Relaxed structures from a DFT study of O2 on S's site in free-standing monolayer 1T-HfS2

They can include metastable forms and reference structures, such as a clean host or a free molecule. Learned potentials proposed many of the starting structures, and made any amorphous part.

A slab (Hf36O2S71, charge +1, net moment 1 μB), relaxed in r2SCAN+rVV10:
109
Lattice="21.7999 0 0 -10.8999 18.8793 0 0 0 19" pbc="T T F"
S 2.598 0.603 7.722
S 19.883 1.052 8.186
S -0.052 4.28 8.185
S 5.545 0.999 8.34
S 12.712 1.061 8.349
S 16.307 1.076 8.301
S 3.538 4.107 8.277
S 7.254 4.173 8.322
S 14.513 4.212 8.343
S 18.149 4.205 8.291
S 1.799 7.347 8.276
S 5.434 7.318 8.291
S 9.072 7.337 8.331
S -1.862 7.366 8.3
S 12.701 7.351 8.349
S 16.326 7.352 8.342
S -3.646 10.487 8.348
S -0.012 10.488 8.326
S 3.631 10.486 8.307
S 7.264 10.491 8.311
S 10.899 10.502 8.332
S 1.82 13.634 8.33
S 5.452 13.64 8.308
S 9.096 13.661 8.292
S 12.73 13.658 8.322
S -7.175 16.725 8.341
S 3.629 16.793 8.327
S 7.254 16.795 8.278
S 10.929 16.908 8.278
S 9.109 1.043 8.357
S 10.886 4.194 8.356
S 14.528 10.502 8.356
S -5.432 13.616 8.357
S -1.808 13.624 8.353
S -3.595 16.76 8.373
S 0.015 16.781 8.354
O 1.351 1.317 8.502
Hf 18.116 0.027 9.689
Hf 21.678 0.164 9.705
Hf -1.794 3.135 9.688
Hf 5.42 3.137 9.719
Hf 1.616 3.174 9.704
Hf -0.047 6.326 9.687
Hf 3.607 6.272 9.673
Hf 7.249 6.283 9.75
Hf 1.814 9.436 9.739
Hf 5.442 9.435 9.738
Hf 3.641 12.583 9.749
Hf 7.269 12.598 9.739
Hf 5.453 15.738 9.741
Hf -9.091 15.764 9.719
Hf 9.089 15.77 9.675
Hf 14.526 0.008 9.776
Hf 9.079 3.149 9.796
Hf 12.711 3.157 9.797
Hf 16.342 3.17 9.751
Hf 10.886 6.3 9.782
Hf 14.516 6.304 9.787
Hf 18.144 6.289 9.75
Hf -1.827 9.443 9.775
Hf 9.074 9.445 9.758
Hf 12.705 9.45 9.782
Hf 16.338 9.44 9.796
Hf -7.271 12.59 9.797
Hf -3.615 12.561 9.797
Hf 0.017 12.574 9.773
Hf 10.899 12.607 9.75
Hf -5.385 15.666 9.805
Hf -1.772 15.707 9.793
Hf 1.837 15.725 9.774
Hf -3.543 18.857 9.805
Hf 0.032 18.877 9.798
Hf -7.082 18.772 9.885
O -0.083 2.147 10.401
S 3.492 2.073 11.061
S 18.212 2.111 11.148
S -1.805 5.201 11.147
S 1.742 5.182 11.133
S 5.389 5.216 11.148
S 10.895 14.751 11.149
S 9.101 17.927 11.134
S -9.132 17.965 11.062
S 7.224 2.1 11.201
S 10.894 2.102 11.23
S 14.547 2.107 11.209
S 9.049 5.25 11.21
S 16.351 5.245 11.205
S 12.701 5.256 11.225
S 3.619 8.334 11.15
S -3.634 8.375 11.208
S 0.002 8.367 11.174
S 7.245 8.382 11.18
S 10.878 8.404 11.21
S 14.517 8.399 11.225
S -5.456 11.541 11.23
S -1.798 11.521 11.223
S 1.838 11.516 11.193
S 5.463 11.53 11.176
S 9.08 11.561 11.181
S 12.695 11.564 11.21
S -7.29 14.72 11.201
S -3.593 14.652 11.246
S 0.035 14.664 11.224
S 3.663 14.677 11.194
S 7.309 14.725 11.152
S -1.768 17.812 11.246
S 1.84 17.823 11.224
S 5.472 17.841 11.176
S -5.346 17.771 11.278

A slab (Hf36O2S71, charge +1, net moment 1 μB), relaxed in r2SCAN+rVV10:
109
Lattice="21.7999 0 0 -10.8999 18.8793 0 0 0 19" pbc="T T F"
S -0.064 4.272 7.744
S 1.881 0.951 7.839
S 19.891 0.982 7.755
S 18.141 4.193 7.845
S 16.3 1.04 7.889
S 7.362 4.211 7.943
S 14.519 4.205 7.927
S 1.839 7.326 7.922
S 5.448 7.319 7.944
S -1.833 7.359 7.905
S 16.341 7.355 7.932
S 3.629 10.476 7.947
S 7.248 16.735 7.908
S 3.614 16.764 7.946
S 10.903 16.79 7.927
S 5.4 1.035 8.042
S 9.072 1.049 7.998
S 12.699 1.047 7.956
S 3.628 4.089 7.993
S 10.917 4.199 7.974
S 9.106 7.357 7.954
S 12.72 7.359 7.958
S -3.641 10.5 7.962
S -0.003 10.484 7.952
S 7.267 10.488 7.952
S 10.91 10.51 7.965
S 14.532 10.515 7.974
S -1.825 13.638 7.978
S 1.807 13.623 7.963
S 5.44 13.618 7.95
S 9.086 13.639 7.954
S -5.46 13.656 7.993
S 12.719 13.678 7.99
S -3.643 16.793 7.999
S -0.016 16.773 7.977
S -7.274 16.898 8.098
Hf 1.584 3.061 9.209
Hf 20.001 3.083 9.211
Hf -0.039 0.099 9.265
Hf 16.356 3.141 9.316
Hf 5.567 3.188 9.304
Hf -0.018 6.284 9.305
Hf 18.166 6.27 9.325
Hf 7.245 18.865 9.275
Hf 9.13 3.149 9.438
Hf 12.734 3.144 9.396
Hf 3.622 6.232 9.375
Hf 7.289 6.328 9.39
Hf 10.919 6.305 9.403
Hf 14.542 6.296 9.378
Hf -5.45 9.443 9.395
Hf -1.827 9.435 9.382
Hf 1.816 9.414 9.379
Hf 5.441 9.425 9.376
Hf 9.093 9.459 9.388
Hf 12.722 9.456 9.404
Hf -7.275 12.611 9.427
Hf -3.647 12.597 9.417
Hf -0.006 12.571 9.403
Hf 3.629 12.572 9.395
Hf 7.264 12.588 9.39
Hf 10.902 12.616 9.405
Hf -1.829 15.721 9.432
Hf 1.809 15.72 9.398
Hf 5.443 15.722 9.379
Hf -9.091 15.795 9.424
Hf -5.485 15.768 9.439
Hf 9.088 15.754 9.369
Hf -3.632 18.864 9.448
Hf 0.001 18.868 9.407
Hf 3.626 18.869 9.374
Hf 3.593 0.158 9.65
O -0.101 2.091 9.922
O 2.749 1.951 10.522
S 18.219 2.093 10.71
S -1.805 5.144 10.713
S 1.756 5.116 10.724
S 9.081 17.902 10.743
S 14.568 2.096 10.801
S 12.738 5.247 10.831
S 16.372 5.22 10.781
S 5.473 5.263 10.797
S 9.098 5.265 10.841
S -3.63 8.348 10.802
S -0.007 8.338 10.79
S 3.625 8.347 10.807
S 7.269 8.401 10.825
S 10.903 8.403 10.836
S 14.539 8.384 10.829
S -5.455 11.53 10.848
S -1.819 11.514 10.836
S 1.814 11.507 10.827
S 5.447 11.519 10.822
S 9.078 11.545 10.833
S 12.706 11.547 10.849
S 0.003 14.667 10.847
S 3.633 14.67 10.828
S 7.266 14.694 10.815
S 10.869 14.709 10.84
S 1.825 17.821 10.833
S 5.463 17.836 10.783
S 7.301 2.117 10.868
S 10.933 2.091 10.854
S -7.295 14.701 10.873
S -3.635 14.672 10.863
S -5.414 17.801 10.91
S -1.804 17.825 10.867
S -9.227 17.904 10.858
S 4.286 2.046 11.256

A slab (Hf36O2S71, charge +2), relaxed in HSE06:
109
Lattice="21.8967 0 0 -10.9484 18.9631 0 0 0 19" pbc="T T F"
S -9.735 18.78 7.523
S 11.32 17.011 8.233
S 19.958 1 8.387
S 0.052 4.294 8.355
S -1.872 7.404 8.445
S 1.846 7.396 8.444
S 16.4 1.048 8.543
S 3.564 4.16 8.516
S 18.258 4.195 8.458
S 5.492 7.365 8.495
S 16.409 7.366 8.529
S -3.667 10.541 8.526
S 3.666 10.543 8.486
S 7.313 10.531 8.509
S 14.596 10.529 8.549
S -0.012 10.553 8.486
S -1.83 13.711 8.544
S 1.819 13.72 8.515
S 5.478 13.713 8.515
S 3.631 16.888 8.538
S 5.432 1.012 8.587
S 9.112 1.056 8.585
S 12.764 1.063 8.584
S 7.266 4.192 8.565
S 10.934 4.208 8.582
S 14.595 4.208 8.558
S 9.12 7.369 8.561
S 12.764 7.376 8.564
S 10.95 10.553 8.55
S -5.459 13.695 8.567
S 12.801 13.729 8.57
S 9.119 13.803 8.58
S -7.209 16.826 8.586
S 7.326 16.822 8.574
S -3.635 16.858 8.582
S -0.004 16.878 8.566
O 1.962 0.517 8.828
Hf -0.01 0.171 9.807
Hf -1.752 3.137 9.774
Hf -0.052 6.395 9.797
Hf 18.244 6.299 9.922
Hf 3.672 6.362 9.873
Hf -1.835 9.501 9.931
Hf 1.818 9.501 9.89
Hf 5.467 9.482 9.941
Hf 0.005 12.644 9.938
Hf 3.635 12.644 9.92
Hf 7.276 12.59 9.918
Hf 5.386 15.819 9.935
Hf 7.328 0.002 10.015
Hf 10.954 0.012 10.026
Hf 14.585 0.027 10.019
Hf 18.221 0.015 9.956
Hf 5.441 3.148 9.975
Hf 9.112 3.164 10.018
Hf 12.771 3.171 10.014
Hf 16.442 3.165 9.954
Hf 1.729 3.351 10.003
Hf 7.301 6.311 9.99
Hf 10.948 6.32 9.999
Hf 14.598 6.317 9.984
Hf 9.136 9.476 9.988
Hf 12.772 9.478 9.995
Hf 16.43 9.46 9.982
Hf -7.275 12.597 9.978
Hf -3.63 12.623 9.98
Hf 10.959 12.656 9.962
Hf -5.391 15.759 10.024
Hf -1.802 15.799 10.001
Hf 1.801 15.809 9.98
Hf -8.975 15.776 10.063
Hf -7.236 18.868 10.068
Hf 8.916 15.741 10.159
O 0.076 2.109 10.398
S 3.473 2.092 11.316
S 18.377 2.139 11.328
S -1.763 5.195 11.265
S 0.008 8.405 11.316
S 3.627 8.409 11.341
S 10.954 14.848 11.333
S 9.252 17.997 11.295
S 7.242 2.116 11.43
S 10.938 2.119 11.448
S 14.636 2.128 11.426
S 1.756 5.302 11.364
S 5.41 5.269 11.371
S 9.1 5.276 11.433
S 12.778 5.279 11.433
S 16.463 5.259 11.386
S -3.621 8.395 11.37
S 7.274 8.437 11.39
S 10.941 8.441 11.425
S 14.604 8.427 11.416
S -5.462 11.572 11.416
S -1.8 11.567 11.39
S 1.834 11.574 11.356
S 5.47 11.59 11.367
S 9.114 11.617 11.382
S 12.763 11.61 11.411
S -3.605 14.718 11.449
S 0.019 14.729 11.414
S 3.651 14.736 11.39
S -9.228 17.933 11.37
S -1.829 17.906 11.448
S 1.827 17.903 11.436
S 5.49 17.909 11.404
S -7.25 14.726 11.46
S 7.218 14.721 11.476
S -5.462 17.882 11.477

A slab (Hf36O2S71, charge +2), relaxed in HSE06:
109
Lattice="21.8967 0 0 -10.9484 18.9631 0 0 0 19" pbc="T T F"
S 5.423 1.042 7.841
S 9.145 1.04 7.843
S 19.977 0.992 7.79
S -0.077 4.295 7.795
S 7.416 4.328 7.772
S 12.791 1.045 7.906
S 16.395 1.041 7.913
S 1.858 1.083 7.853
S 14.612 4.247 7.939
S 18.219 4.216 7.882
S 11.028 4.276 7.909
S -1.916 7.434 7.917
S 1.78 7.392 7.921
S 9.252 7.481 7.914
S -7.331 16.705 7.852
S -3.676 16.813 7.936
S 0.002 16.82 7.929
S 3.549 4.133 7.951
S 12.786 7.423 8.023
S 16.387 7.409 7.985
S -0.011 10.524 8
S 3.649 10.485 8.031
S -3.695 10.556 8.014
S -5.509 13.687 8.033
S -1.848 13.668 7.99
S 1.825 13.654 7.998
S 5.465 13.653 8.02
S 9.117 13.668 8.044
S 12.751 13.682 8.049
S 3.649 16.818 7.965
S 7.273 16.806 7.957
S 10.927 16.853 7.956
S 5.437 7.251 8.08
S 7.296 10.502 8.071
S 10.949 10.546 8.078
S 14.573 10.557 8.069
Hf 5.638 3.2 8.984
Hf -7.351 18.724 9.078
Hf 20.07 3.101 9.241
Hf 7.544 6.447 9.187
Hf -0.058 0.108 9.276
Hf 1.558 3.138 9.344
Hf 12.817 3.14 9.338
Hf 16.43 3.148 9.338
Hf 9.224 3.152 9.257
Hf -0.115 6.337 9.285
Hf 3.452 6.275 9.335
Hf -3.617 18.95 9.285
Hf 0.022 18.944 9.312
Hf 7.269 18.951 9.323
Hf 14.63 6.322 9.427
Hf 18.217 6.303 9.365
Hf -1.859 9.487 9.429
Hf -0.016 12.639 9.426
Hf -1.814 15.796 9.367
Hf 1.826 15.781 9.398
Hf 5.455 15.785 9.431
Hf 9.092 15.825 9.397
Hf 12.683 15.772 9.442
Hf 3.65 18.942 9.369
Hf 11.059 6.319 9.454
Hf 5.444 9.437 9.471
Hf 1.779 9.486 9.458
Hf 12.789 9.495 9.525
Hf 16.411 9.486 9.479
Hf 9.15 9.554 9.531
Hf -3.655 12.624 9.456
Hf 3.637 12.614 9.451
Hf 7.267 12.64 9.468
Hf 14.588 12.645 9.518
Hf 10.934 12.653 9.498
Hf -5.443 15.751 9.453
O -0.099 2.102 9.961
S 7.333 2.161 10.611
S 10.944 2.107 10.741
S 18.296 2.104 10.744
S -1.844 5.182 10.735
S 9.083 5.253 10.73
S -9.111 18.036 10.702
S -5.562 18.023 10.691
S 14.609 2.099 10.787
O 2.911 2.545 10.77
S 16.434 5.23 10.82
S 1.637 5.266 10.76
S 3.609 8.308 10.845
S 7.311 8.304 10.836
S -0.051 8.385 10.819
S -0.02 14.761 10.833
S -1.849 17.949 10.756
S 1.8 17.919 10.792
S 5.475 17.922 10.809
S 9.154 17.995 10.771
S 12.791 5.222 10.85
S -3.654 8.385 10.852
S 10.95 8.398 10.914
S 14.608 8.402 10.91
S 5.453 11.537 10.896
S -5.473 11.596 10.917
S -1.837 11.588 10.874
S 1.801 11.563 10.879
S 9.103 11.603 10.946
S 12.759 11.608 10.946
S 3.628 14.737 10.859
S -7.323 14.813 10.874
S -3.643 14.787 10.863
S 7.293 14.766 10.869
S 10.916 14.8 10.897
S 5.067 4.825 10.995
S 4.393 2.83 11.228

A slab (Hf36O2S71, charge +1, net moment 1 μB), relaxed in HSE06:
109
Lattice="21.8967 0 0 -10.9484 18.9631 0 0 0 19" pbc="T T F"
S 1.26 0.527 7.69
S 19.923 0.969 8.212
S 0.076 4.251 8.193
S 18.275 4.183 8.296
S -1.828 7.382 8.316
S 1.868 7.382 8.348
S 10.883 16.84 8.348
S 16.363 1.05 8.357
S 5.535 1.085 8.399
S 9.143 1.08 8.425
S 12.762 1.065 8.419
S 3.661 4.2 8.37
S 7.317 4.228 8.435
S 10.959 4.226 8.439
S 14.604 4.214 8.396
S 5.493 7.368 8.415
S 9.135 7.382 8.442
S 12.775 7.382 8.421
S 16.424 7.37 8.37
S -3.656 10.54 8.372
S 0.005 10.534 8.376
S 3.662 10.527 8.407
S 7.3 10.523 8.432
S 10.946 10.544 8.43
S 14.59 10.547 8.401
S -5.489 13.712 8.373
S -1.829 13.702 8.386
S 1.822 13.692 8.403
S 5.462 13.675 8.414
S 9.106 13.676 8.406
S 12.752 13.723 8.396
S 7.254 16.812 8.372
S -7.319 16.936 8.373
S -3.64 16.886 8.392
S -0.001 16.871 8.41
S 3.626 16.851 8.406
O 2.361 1.305 8.583
Hf -1.717 3.093 9.615
Hf 1.792 3.152 9.744
Hf -3.626 6.287 9.749
Hf 0.002 6.321 9.691
Hf 7.215 18.95 9.747
Hf 3.776 0.035 9.83
Hf 7.356 0.022 9.847
Hf 14.574 -0.001 9.845
Hf 21.706 0.029 9.797
Hf 16.455 3.162 9.785
Hf 3.661 6.319 9.801
Hf 14.617 6.321 9.826
Hf -5.467 9.476 9.815
Hf -1.827 9.476 9.792
Hf 1.822 9.475 9.813
Hf -3.652 12.639 9.809
Hf -0.007 12.635 9.817
Hf 3.634 12.629 9.843
Hf -7.308 12.655 9.825
Hf -5.464 15.802 9.779
Hf -1.823 15.803 9.822
Hf 1.809 15.794 9.84
Hf 5.435 15.783 9.834
Hf 9.07 15.772 9.803
Hf 12.746 15.832 9.797
Hf 10.962 0.007 9.862
Hf 5.495 3.193 9.854
Hf 9.146 3.18 9.882
Hf 12.792 3.169 9.862
Hf 7.316 6.332 9.873
Hf 10.967 6.331 9.873
Hf 5.471 9.477 9.861
Hf 9.13 9.485 9.875
Hf 12.782 9.487 9.851
Hf 7.28 12.626 9.857
Hf 10.943 12.647 9.852
O 0.062 2.041 10.233
S 18.37 2.111 11.143
S -1.76 5.151 11.111
S -9.195 18.074 11.097
S 3.598 2.141 11.241
S 1.776 5.174 11.179
S 16.479 5.252 11.221
S -3.629 8.384 11.211
S -0.007 8.367 11.197
S -5.476 11.597 11.242
S -1.839 11.573 11.238
S -7.319 14.808 11.221
S -3.679 14.764 11.236
S 10.939 14.804 11.246
S 9.059 17.935 11.227
S 7.299 2.117 11.292
S 10.969 2.112 11.299
S 14.649 2.116 11.258
S 5.455 5.277 11.28
S 9.135 5.28 11.31
S 12.808 5.276 11.286
S 3.625 8.395 11.26
S 7.296 8.434 11.302
S 10.966 8.442 11.299
S 14.623 8.428 11.262
S 1.804 11.567 11.26
S 5.458 11.581 11.29
S 9.125 11.607 11.293
S 12.781 11.615 11.273
S -0.019 14.737 11.262
S 3.63 14.737 11.278
S 7.284 14.753 11.271
S -5.477 17.931 11.259
S -1.823 17.902 11.282
S 1.821 17.902 11.286
S 5.464 17.91 11.25

A slab (Hf36O2S71, charge +1, net moment 1 μB), relaxed in HSE06:
109
Lattice="21.8967 0 0 -10.9484 18.9631 0 0 0 19" pbc="T T F"
S 2.598 0.611 7.713
S 19.958 1.057 8.176
S -0.06 4.311 8.176
S 5.572 0.992 8.345
S 16.373 1.082 8.307
S 3.553 4.13 8.269
S 7.288 4.19 8.324
S 18.224 4.227 8.292
S -1.874 7.404 8.306
S 1.804 7.384 8.277
S 5.46 7.353 8.291
S 9.113 7.37 8.337
S -0.014 10.537 8.338
S 3.646 10.534 8.314
S 7.296 10.537 8.316
S 10.947 10.547 8.337
S 1.825 13.695 8.344
S 5.474 13.7 8.314
S 9.136 13.719 8.292
S 12.789 13.717 8.324
S -7.197 16.802 8.346
S 3.641 16.867 8.338
S 7.281 16.87 8.278
S 10.973 16.981 8.269
S 9.154 1.046 8.371
S 12.766 1.065 8.363
S 10.934 4.212 8.367
S 14.573 4.231 8.351
S 12.757 7.384 8.358
S 16.395 7.388 8.351
S -3.663 10.535 8.363
S 14.592 10.548 8.367
S -5.453 13.673 8.371
S -1.817 13.685 8.371
S -3.608 16.832 8.389
S 0.014 16.855 8.371
O 1.358 1.323 8.459
Hf 18.192 0.026 9.687
Hf 21.768 0.166 9.681
Hf -1.801 3.147 9.674
Hf 5.444 3.148 9.709
Hf 1.617 3.19 9.681
Hf 3.622 6.3 9.665
Hf 7.28 6.311 9.748
Hf -0.05 6.357 9.687
Hf 1.822 9.478 9.742
Hf 5.466 9.476 9.739
Hf 7.3 12.653 9.739
Hf 10.948 12.664 9.749
Hf -9.128 15.834 9.708
Hf 5.476 15.807 9.743
Hf 9.129 15.838 9.666
Hf 14.589 0.009 9.784
Hf 9.119 3.164 9.804
Hf 12.768 3.172 9.806
Hf 16.415 3.184 9.752
Hf 10.934 6.328 9.786
Hf 14.58 6.331 9.793
Hf 18.223 6.316 9.751
Hf -1.837 9.485 9.783
Hf 9.114 9.487 9.759
Hf 12.76 9.491 9.787
Hf 16.41 9.48 9.806
Hf -3.631 12.614 9.813
Hf 0.017 12.629 9.785
Hf 3.657 12.638 9.755
Hf 14.593 12.644 9.804
Hf -5.406 15.728 9.815
Hf -1.78 15.777 9.808
Hf 1.845 15.794 9.785
Hf -3.551 18.942 9.814
Hf 0.034 18.961 9.813
Hf -7.093 18.844 9.883
O -0.083 2.156 10.363
S 3.496 2.078 11.032
S -9.176 18.057 11.032
S 18.295 2.121 11.139
S -1.813 5.22 11.138
S 1.748 5.198 11.117
S 5.409 5.235 11.137
S 3.635 8.366 11.145
S 7.345 14.792 11.146
S 10.944 14.822 11.137
S 9.147 18.012 11.118
S 7.25 2.114 11.2
S 10.94 2.114 11.237
S 14.613 2.118 11.211
S 9.086 5.275 11.21
S 12.756 5.281 11.228
S 16.423 5.267 11.204
S -3.651 8.409 11.211
S 0.003 8.402 11.175
S 7.275 8.418 11.176
S 10.924 8.442 11.21
S 14.578 8.436 11.228
S -5.484 11.592 11.237
S -1.805 11.57 11.232
S 1.848 11.564 11.196
S 5.489 11.58 11.175
S 9.121 11.614 11.177
S 12.748 11.617 11.21
S 0.037 14.728 11.233
S 3.682 14.741 11.197
S -7.33 14.788 11.2
S 1.851 17.902 11.233
S 5.499 17.92 11.176
S -3.609 14.715 11.257
S -5.363 17.846 11.287
S -1.776 17.892 11.257

A slab (Hf36O2S71), relaxed in HSE06:
109
Lattice="21.8967 0 0 -10.9484 18.9631 0 0 0 19" pbc="T T F"
S 1.366 1.317 7.543
S 19.915 1.046 8.167
S -0.072 4.354 8.166
S 3.69 4.147 8.281
S 18.231 4.224 8.331
S 1.827 7.399 8.333
S 7.279 16.842 8.334
S 11.026 16.854 8.282
S 16.366 1.066 8.376
S 7.293 4.174 8.434
S 14.581 4.221 8.426
S -1.864 7.418 8.375
S 5.478 7.36 8.357
S 9.129 7.365 8.408
S 12.771 7.376 8.436
S 16.408 7.386 8.426
S 3.645 10.542 8.394
S 7.3 10.535 8.385
S 10.959 10.536 8.408
S -0.015 10.551 8.427
S 1.812 13.703 8.443
S 5.466 13.696 8.394
S 9.138 13.699 8.358
S 12.805 13.72 8.434
S 3.628 16.861 8.428
S 5.432 0.974 8.538
S 9.112 1.038 8.488
S 12.751 1.054 8.459
S 10.941 4.202 8.454
S 14.605 10.548 8.454
S -3.661 10.554 8.459
S -5.467 13.713 8.489
S -1.833 13.705 8.484
S -7.251 16.933 8.538
S -3.649 16.856 8.518
S -0.012 16.858 8.484
O 2.106 0.893 9.022
Hf 0.058 0.148 9.494
Hf 1.725 3.037 9.493
Hf 18.267 0.012 9.736
Hf -1.741 3.112 9.656
Hf 0 6.299 9.736
Hf 3.619 6.275 9.731
Hf 9.148 15.853 9.732
Hf 16.448 3.163 9.804
Hf -3.638 6.298 9.804
Hf 7.28 6.308 9.815
Hf 1.823 9.47 9.821
Hf 5.468 9.468 9.809
Hf 9.117 9.485 9.825
Hf 3.657 12.638 9.844
Hf 7.307 12.655 9.809
Hf 10.95 12.665 9.816
Hf 5.484 15.811 9.822
Hf 7.333 0.004 9.938
Hf 10.968 0.001 9.921
Hf 14.614 0.007 9.866
Hf 5.435 3.138 9.867
Hf 9.116 3.169 9.899
Hf 12.78 3.163 9.889
Hf 10.944 6.324 9.863
Hf 14.604 6.318 9.867
Hf -1.823 9.464 9.866
Hf 12.769 9.484 9.864
Hf 16.424 9.475 9.888
Hf -3.64 12.625 9.921
Hf 0.006 12.635 9.888
Hf 14.587 12.644 9.9
Hf -9.124 15.847 9.868
Hf -5.461 15.771 9.938
Hf -1.814 15.797 9.936
Hf 1.834 15.801 9.888
Hf -7.219 18.917 10.144
O 0.002 2.106 10.233
S 1.775 5.099 11.06
S 9.245 18.037 11.061
S 18.352 2.119 11.167
S -1.782 5.172 11.167
S 5.422 5.281 11.232
S 0.012 8.382 11.239
S 3.641 8.362 11.212
S 7.284 8.423 11.247
S 5.493 11.577 11.249
S 9.121 11.604 11.248
S 7.352 14.789 11.213
S 10.911 14.788 11.233
S 5.52 17.922 11.24
S 7.273 2.131 11.332
S 10.952 2.121 11.333
S 14.638 2.119 11.286
S 3.522 2.213 11.262
S 9.098 5.289 11.293
S 12.772 5.278 11.305
S 16.451 5.252 11.263
S -3.639 8.387 11.286
S 10.929 8.439 11.284
S 14.589 8.424 11.305
S -5.484 11.578 11.333
S -1.812 11.569 11.325
S 1.847 11.561 11.282
S 12.742 11.6 11.294
S 0.025 14.735 11.338
S 3.684 14.743 11.283
S -7.333 14.76 11.332
S 1.848 17.909 11.326
S -9.278 17.967 11.262
S -3.641 14.736 11.369
S -1.809 17.909 11.369
S -5.417 17.877 11.457

A slab (Hf36O2S71), relaxed in HSE06:
109
Lattice="21.8967 0 0 -10.9484 18.9631 0 0 0 19" pbc="T T F"
S -0.062 4.295 7.747
S 1.888 0.957 7.835
S 19.971 0.986 7.75
S 18.22 4.211 7.848
S 16.371 1.045 7.896
S 14.584 4.223 7.937
S -1.839 7.391 7.911
S 1.851 7.357 7.937
S 16.412 7.384 7.936
S 7.276 16.808 7.912
S 10.944 16.862 7.919
S 9.115 1.058 8.008
S 12.755 1.053 7.966
S 3.648 4.105 8.014
S 7.397 4.234 7.96
S 10.966 4.219 7.989
S 5.473 7.347 7.965
S 9.144 7.387 7.973
S 12.774 7.388 7.969
S -3.656 10.545 7.964
S 0 10.529 7.961
S 3.647 10.52 7.962
S 7.297 10.53 7.968
S 10.954 10.553 7.973
S 14.595 10.556 7.975
S -5.483 13.716 7.99
S -1.832 13.7 7.982
S 1.817 13.681 7.972
S 5.464 13.675 7.961
S 9.122 13.695 7.959
S 12.771 13.734 7.985
S -0.015 16.848 7.984
S 3.63 16.838 7.954
S -3.656 16.872 8.001
S 5.426 1.047 8.051
S -7.307 16.976 8.09
Hf -0.042 0.1 9.245
Hf 1.587 3.072 9.21
Hf 20.092 3.094 9.202
Hf 5.603 3.203 9.32
Hf 16.43 3.155 9.319
Hf -0.02 6.315 9.313
Hf 18.248 6.298 9.324
Hf 7.273 18.944 9.277
Hf 12.794 3.159 9.404
Hf 3.64 6.261 9.389
Hf 10.97 6.334 9.417
Hf 14.608 6.326 9.383
Hf 7.324 6.359 9.412
Hf -5.473 9.488 9.392
Hf -1.838 9.481 9.383
Hf 1.823 9.456 9.387
Hf 5.466 9.469 9.39
Hf 9.136 9.503 9.399
Hf 12.78 9.5 9.406
Hf -0.007 12.628 9.406
Hf 3.643 12.629 9.404
Hf 7.297 12.646 9.399
Hf -7.306 12.669 9.416
Hf -3.665 12.659 9.414
Hf 10.951 12.674 9.405
Hf -5.514 15.845 9.428
Hf -1.84 15.791 9.434
Hf 1.816 15.79 9.402
Hf 5.465 15.789 9.383
Hf 9.13 15.824 9.365
Hf -9.131 15.867 9.408
Hf 0 18.949 9.411
Hf -3.65 18.95 9.448
Hf 3.64 18.952 9.376
Hf 9.177 3.162 9.451
Hf 3.606 0.162 9.646
O -0.104 2.097 9.9
O 2.759 1.954 10.517
S 18.308 2.102 10.704
S 1.757 5.137 10.725
S -1.814 5.164 10.707
S 9.125 17.985 10.733
S 14.638 2.104 10.802
S 16.448 5.244 10.779
S 5.498 5.284 10.81
S 12.799 5.271 10.835
S -3.647 8.387 10.797
S -0.009 8.377 10.791
S 3.639 8.383 10.816
S 7.302 8.441 10.837
S 10.955 8.443 10.841
S 14.607 8.424 10.826
S -5.481 11.584 10.838
S -1.83 11.568 10.831
S 1.821 11.56 10.829
S 5.471 11.572 10.828
S 9.122 11.601 10.834
S 12.766 11.603 10.841
S 0.002 14.734 10.845
S 3.649 14.738 10.829
S 7.3 14.763 10.813
S 10.922 14.78 10.829
S 1.834 17.901 10.833
S 5.487 17.916 10.782
S -9.274 17.981 10.84
S 7.337 2.124 10.872
S 10.987 2.099 10.859
S 9.142 5.288 10.852
S -3.655 14.741 10.855
S -7.329 14.77 10.855
S -5.441 17.882 10.903
S -1.813 17.905 10.864
S 4.278 2.043 11.253
